Relaxed structures from a DFT study of CH2CHC adsorbed on Ir(211)

They can include metastable forms and reference structures, such as a clean host or a free molecule. Learned potentials proposed many of the starting structures, and made any amorphous part.

A slab (C3H3Ir72), relaxed in rev-vdW-DF2 with the first 36 atoms held:
78
Lattice="10.5678 0 0 -2.1136 10.3543 0 0 0 25" pbc="T T F"
Ir 9.511 0.863 6
Ir 7.397 2.589 6
Ir 5.284 4.314 6
Ir 3.17 6.04 6
Ir 1.057 7.766 6
Ir -1.057 9.492 6
Ir 3.523 0 6.788
Ir 1.409 1.726 6.788
Ir -0.705 3.451 6.788
Ir 7.75 5.177 6.788
Ir 5.636 6.903 6.788
Ir 3.523 8.629 6.788
Ir 5.988 0.863 7.575
Ir 3.875 2.589 7.575
Ir 1.761 4.314 7.575
Ir -0.352 6.04 7.575
Ir 8.102 7.766 7.575
Ir 5.988 9.492 7.575
Ir 0 0 8.363
Ir 8.454 1.726 8.363
Ir 6.341 3.451 8.363
Ir 4.227 5.177 8.363
Ir 2.114 6.903 8.363
Ir 0 8.629 8.363
Ir 2.466 0.863 9.151
Ir 0.352 2.589 9.151
Ir 8.806 4.314 9.151
Ir 6.693 6.04 9.151
Ir 4.579 7.766 9.151
Ir 2.466 9.492 9.151
Ir 7.045 0 9.938
Ir 4.932 1.726 9.938
Ir 2.818 3.451 9.938
Ir 0.705 5.177 9.938
Ir -1.409 6.903 9.938
Ir 7.045 8.629 9.938
Ir 9.497 0.843 10.717
Ir 7.39 2.566 10.699
Ir 5.271 4.299 10.709
Ir 3.141 6.032 10.688
Ir 1.036 7.755 10.716
Ir -1.063 9.488 10.706
Ir 1.388 1.704 11.457
Ir 9.847 3.426 11.46
Ir 7.722 5.151 11.472
Ir 5.622 6.873 11.466
Ir 3.499 8.607 11.454
Ir 1.393 10.333 11.458
Ir 8.114 7.779 12.246
Ir 6.002 0.888 12.265
Ir 3.878 2.578 12.25
Ir 1.783 4.315 12.263
Ir -0.356 6.05 12.257
Ir 5.995 9.495 12.255
Ir 10.56 0.004 13.148
Ir 8.448 1.736 13.133
Ir 4.191 5.213 13.121
Ir 2.11 6.907 13.126
Ir -0.007 8.63 13.143
Ir 6.341 3.417 13.241
Ir 2.43 0.846 13.787
Ir 0.352 2.58 13.788
Ir 8.843 4.291 13.793
Ir 4.551 7.791 13.784
Ir 2.453 9.461 13.784
Ir 6.666 6.028 13.917
Ir 4.831 1.577 14.544
Ir 2.815 3.404 14.541
Ir 0.656 5.119 14.5
Ir 9.097 6.82 14.498
Ir 6.978 8.559 14.498
Ir 4.889 10.276 14.501
C 5.417 4.598 14.632
C 4.655 4.034 15.749
C 5.184 2.74 16.267
H 6.273 2.73 16.429
H 4.21 4.753 16.455
H 4.638 2.344 17.133

A slab (C3H3Ir72), relaxed in rev-vdW-DF2 with the first 36 atoms held:
78
Lattice="10.5678 0 0 -2.1136 10.3543 0 0 0 25" pbc="T T F"
Ir 9.511 0.863 6
Ir 7.397 2.589 6
Ir 5.284 4.314 6
Ir 3.17 6.04 6
Ir 1.057 7.766 6
Ir -1.057 9.492 6
Ir 3.523 0 6.788
Ir 1.409 1.726 6.788
Ir -0.705 3.451 6.788
Ir 7.75 5.177 6.788
Ir 5.636 6.903 6.788
Ir 3.523 8.629 6.788
Ir 5.988 0.863 7.575
Ir 3.875 2.589 7.575
Ir 1.761 4.314 7.575
Ir -0.352 6.04 7.575
Ir 8.102 7.766 7.575
Ir 5.988 9.492 7.575
Ir 0 0 8.363
Ir 8.454 1.726 8.363
Ir 6.341 3.451 8.363
Ir 4.227 5.177 8.363
Ir 2.114 6.903 8.363
Ir 0 8.629 8.363
Ir 2.466 0.863 9.151
Ir 0.352 2.589 9.151
Ir 8.806 4.314 9.151
Ir 6.693 6.04 9.151
Ir 4.579 7.766 9.151
Ir 2.466 9.492 9.151
Ir 7.045 0 9.938
Ir 4.932 1.726 9.938
Ir 2.818 3.451 9.938
Ir 0.705 5.177 9.938
Ir -1.409 6.903 9.938
Ir 7.045 8.629 9.938
Ir 9.496 0.844 10.717
Ir 7.385 2.569 10.708
Ir 5.274 4.298 10.712
Ir 3.143 6.031 10.691
Ir 1.035 7.754 10.711
Ir -1.061 9.489 10.7
Ir 3.502 8.609 11.449
Ir 1.394 1.701 11.461
Ir 9.848 3.425 11.459
Ir 7.726 5.152 11.476
Ir 5.625 6.873 11.464
Ir 1.393 10.336 11.46
Ir 8.117 7.785 12.244
Ir 5.982 0.898 12.277
Ir 3.87 2.578 12.255
Ir 1.788 4.313 12.261
Ir -0.347 6.044 12.257
Ir 5.996 9.505 12.255
Ir 10.563 0.003 13.147
Ir 8.454 1.741 13.132
Ir 4.195 5.202 13.108
Ir 2.116 6.91 13.131
Ir -0.008 8.622 13.144
Ir 6.348 3.43 13.282
Ir 2.426 0.817 13.786
Ir 0.367 2.583 13.783
Ir 8.854 4.289 13.793
Ir 4.559 7.795 13.78
Ir 2.447 9.451 13.762
Ir 6.684 6.052 13.908
Ir 0.665 5.118 14.5
Ir 9.11 6.825 14.496
Ir 6.983 8.575 14.498
Ir 4.878 10.274 14.499
Ir 4.899 1.558 14.557
Ir 2.774 3.401 14.58
C 5.463 4.651 14.654
C 4.529 4.382 15.733
H 5.171 2.32 16.242
C 4.234 3.037 16.166
H 4.189 5.239 16.323
H 3.665 2.88 17.089

A slab (C3H3Ir72), relaxed in rev-vdW-DF2 with the first 36 atoms held:
78
Lattice="10.5678 0 0 -2.1136 10.3543 0 0 0 25" pbc="T T F"
Ir 9.511 0.863 6
Ir 7.397 2.589 6
Ir 5.284 4.314 6
Ir 3.17 6.04 6
Ir 1.057 7.766 6
Ir -1.057 9.492 6
Ir 3.523 0 6.788
Ir 1.409 1.726 6.788
Ir -0.705 3.451 6.788
Ir 7.75 5.177 6.788
Ir 5.636 6.903 6.788
Ir 3.523 8.629 6.788
Ir 5.988 0.863 7.575
Ir 3.875 2.589 7.575
Ir 1.761 4.314 7.575
Ir -0.352 6.04 7.575
Ir 8.102 7.766 7.575
Ir 5.988 9.492 7.575
Ir 0 0 8.363
Ir 8.454 1.726 8.363
Ir 6.341 3.451 8.363
Ir 4.227 5.177 8.363
Ir 2.114 6.903 8.363
Ir 0 8.629 8.363
Ir 2.466 0.863 9.151
Ir 0.352 2.589 9.151
Ir 8.806 4.314 9.151
Ir 6.693 6.04 9.151
Ir 4.579 7.766 9.151
Ir 2.466 9.492 9.151
Ir 7.045 0 9.938
Ir 4.932 1.726 9.938
Ir 2.818 3.451 9.938
Ir 0.705 5.177 9.938
Ir -1.409 6.903 9.938
Ir 7.045 8.629 9.938
Ir 9.509 0.833 10.688
Ir 7.385 2.573 10.709
Ir 5.264 4.303 10.7
Ir 3.154 6.023 10.717
Ir 1.055 7.759 10.706
Ir -1.063 9.469 10.716
Ir 1.392 1.698 11.454
Ir 9.837 3.432 11.466
Ir 7.729 5.145 11.473
Ir 5.614 6.882 11.461
Ir 3.506 8.604 11.457
Ir 1.391 10.334 11.458
Ir -0.341 6.054 12.246
Ir 5.977 0.864 12.25
Ir 3.896 2.607 12.265
Ir 1.764 4.322 12.255
Ir 8.112 7.763 12.256
Ir 5.984 9.513 12.263
Ir 8.496 1.697 13.119
Ir 4.239 5.173 13.133
Ir 2.119 6.896 13.148
Ir 0.002 8.621 13.143
Ir -2.109 10.351 13.126
Ir 6.307 3.445 13.241
Ir 2.438 0.845 13.784
Ir 0.384 2.565 13.784
Ir 6.662 6.071 13.794
Ir 4.571 7.764 13.788
Ir 2.456 9.453 13.787
Ir 8.801 4.285 13.917
Ir 4.807 1.597 14.544
Ir 2.75 3.394 14.501
Ir 0.65 5.097 14.498
Ir 9.089 6.825 14.498
Ir 6.998 8.569 14.499
Ir 4.887 10.342 14.541
C 7.65 2.776 14.631
C 7.251 1.915 15.748
C 5.878 2.173 16.266
H 5.652 3.237 16.433
H 8.047 1.623 16.452
H 5.6 1.556 17.131

A slab (C3H3Ir72), relaxed in rev-vdW-DF2 with the first 36 atoms held:
78
Lattice="10.5678 0 0 -2.1136 10.3543 0 0 0 25" pbc="T T F"
Ir 9.511 0.863 6
Ir 7.397 2.589 6
Ir 5.284 4.314 6
Ir 3.17 6.04 6
Ir 1.057 7.766 6
Ir -1.057 9.492 6
Ir 3.523 0 6.788
Ir 1.409 1.726 6.788
Ir -0.705 3.451 6.788
Ir 7.75 5.177 6.788
Ir 5.636 6.903 6.788
Ir 3.523 8.629 6.788
Ir 5.988 0.863 7.575
Ir 3.875 2.589 7.575
Ir 1.761 4.314 7.575
Ir -0.352 6.04 7.575
Ir 8.102 7.766 7.575
Ir 5.988 9.492 7.575
Ir 0 0 8.363
Ir 8.454 1.726 8.363
Ir 6.341 3.451 8.363
Ir 4.227 5.177 8.363
Ir 2.114 6.903 8.363
Ir 0 8.629 8.363
Ir 2.466 0.863 9.151
Ir 0.352 2.589 9.151
Ir 8.806 4.314 9.151
Ir 6.693 6.04 9.151
Ir 4.579 7.766 9.151
Ir 2.466 9.492 9.151
Ir 7.045 0 9.938
Ir 4.932 1.726 9.938
Ir 2.818 3.451 9.938
Ir 0.705 5.177 9.938
Ir -1.409 6.903 9.938
Ir 7.045 8.629 9.938
Ir 9.503 0.84 10.704
Ir 7.393 2.562 10.703
Ir 5.265 4.302 10.709
Ir 3.149 6.03 10.706
Ir 1.05 7.757 10.713
Ir -1.066 9.483 10.715
Ir 1.388 1.704 11.463
Ir 9.832 3.433 11.474
Ir 7.739 5.165 11.458
Ir 5.623 6.871 11.478
Ir 3.503 8.609 11.466
Ir 1.385 10.329 11.457
Ir -0.355 6.064 12.246
Ir 8.116 7.764 12.25
Ir 5.982 0.872 12.265
Ir 3.876 2.587 12.262
Ir 1.768 4.323 12.258
Ir 5.997 9.498 12.252
Ir 6.314 3.415 13.034
Ir 8.487 1.685 13.114
Ir 4.183 5.203 13.1
Ir 2.104 6.915 13.151
Ir 0.001 8.631 13.17
Ir -2.107 10.347 13.152
Ir 2.466 0.85 13.788
Ir 0.334 2.577 13.781
Ir 4.568 7.753 13.788
Ir 2.454 9.514 13.792
Ir 8.81 4.281 13.899
Ir 6.647 6.032 13.92
Ir 2.725 3.399 14.503
Ir 0.641 5.107 14.496
Ir 9.137 6.881 14.516
Ir 6.979 8.559 14.499
Ir 4.888 10.276 14.501
Ir 4.919 1.735 14.602
C 6.981 4.22 14.793
C 6.413 3.262 15.729
H 4.468 4.138 16.125
H 7.143 2.585 16.187
C 5.067 3.219 16.224
H 4.897 2.675 17.158

A slab (C3H3Ir72), relaxed in rev-vdW-DF2 with the first 36 atoms held:
78
Lattice="10.5678 0 0 -2.1136 10.3543 0 0 0 25" pbc="T T F"
Ir 9.511 0.863 6
Ir 7.397 2.589 6
Ir 5.284 4.314 6
Ir 3.17 6.04 6
Ir 1.057 7.766 6
Ir -1.057 9.492 6
Ir 3.523 0 6.788
Ir 1.409 1.726 6.788
Ir -0.705 3.451 6.788
Ir 7.75 5.177 6.788
Ir 5.636 6.903 6.788
Ir 3.523 8.629 6.788
Ir 5.988 0.863 7.575
Ir 3.875 2.589 7.575
Ir 1.761 4.314 7.575
Ir -0.352 6.04 7.575
Ir 8.102 7.766 7.575
Ir 5.988 9.492 7.575
Ir 0 0 8.363
Ir 8.454 1.726 8.363
Ir 6.341 3.451 8.363
Ir 4.227 5.177 8.363
Ir 2.114 6.903 8.363
Ir 0 8.629 8.363
Ir 2.466 0.863 9.151
Ir 0.352 2.589 9.151
Ir 8.806 4.314 9.151
Ir 6.693 6.04 9.151
Ir 4.579 7.766 9.151
Ir 2.466 9.492 9.151
Ir 7.045 0 9.938
Ir 4.932 1.726 9.938
Ir 2.818 3.451 9.938
Ir 0.705 5.177 9.938
Ir -1.409 6.903 9.938
Ir 7.045 8.629 9.938
Ir 9.497 0.848 10.719
Ir 7.382 2.568 10.72
Ir 5.266 4.294 10.72
Ir 3.159 6.025 10.723
Ir 1.047 7.749 10.713
Ir -1.073 9.475 10.72
Ir 1.386 10.331 11.449
Ir 1.387 1.713 11.479
Ir 9.852 3.43 11.47
Ir 7.731 5.148 11.451
Ir 5.618 6.883 11.451
Ir 3.505 8.604 11.455
Ir -0.351 6.036 12.234
Ir 5.989 0.874 12.257
Ir 3.86 2.608 12.288
Ir 1.773 4.324 12.258
Ir 8.106 7.775 12.255
Ir 5.994 9.492 12.253
Ir 6.336 3.453 13.139
Ir 4.238 5.186 13.14
Ir 0 8.615 13.132
Ir 0.005 0.002 13.159
Ir 8.451 1.727 13.157
Ir 2.106 6.892 13.157
Ir 2.483 0.799 13.767
Ir 8.746 4.315 13.764
Ir 6.686 6.039 13.779
Ir 4.574 7.751 13.776
Ir 2.459 9.466 13.774
Ir 0.289 2.514 13.863
Ir 4.909 1.614 14.501
Ir 9.105 6.836 14.498
Ir 6.986 8.561 14.502
Ir 4.877 10.28 14.498
Ir 2.889 3.385 14.591
Ir 0.608 5.196 14.554
C 0.985 3.492 15.491
C 1.92 3.102 16.512
C 3.031 3.987 16.702
H 2.884 5.068 16.709
H 1.901 2.093 16.933
H 3.888 3.62 17.27
